Relaxed structures: SrYCuSe3

In SrYCuSe3, every Cu atom was replaced by Li or Ag. Each began in the structure of SrYCuSe3, and the atoms and the lattice relaxed within its symmetry.

SrYLiSe3 (Cmcm), relaxed in PBEsol:
{"group": "Cmcm", "cell": {"a": 4.115, "b": 13.35, "c": 10.544}, "sites": [["Li", "4c", 0, 0.4757, 0.25], ["Se", "4c", 0, 0.0798, 0.25], ["Se", "8f", 0, 0.3615, 0.0647], ["Sr", "4c", 0, 0.249, 0.75], ["Y", "4a", 0, 0, 0]]}

SrYLiSe3 (Cmcm), relaxed in r2SCAN:
{"group": "Cmcm", "cell": {"a": 4.16, "b": 13.567, "c": 10.691}, "sites": [["Li", "4c", 0, 0.476, 0.25], ["Se", "4c", 0, 0.0792, 0.25], ["Se", "8f", 0, 0.3636, 0.0661], ["Sr", "4c", 0, 0.2494, 0.75], ["Y", "4a", 0, 0, 0]]}

SrYAgSe3 (Cmcm), relaxed in r2SCAN+rVV10:
{"group": "Cmcm", "cell": {"a": 4.163, "b": 13.716, "c": 10.628}, "sites": [["Ag", "4c", 0, 0.4722, 0.25], ["Se", "4c", 0, 0.0892, 0.25], ["Se", "8f", 0, 0.3585, 0.0547], ["Sr", "4c", 0, 0.2453, 0.75], ["Y", "4a", 0, 0, 0]]}
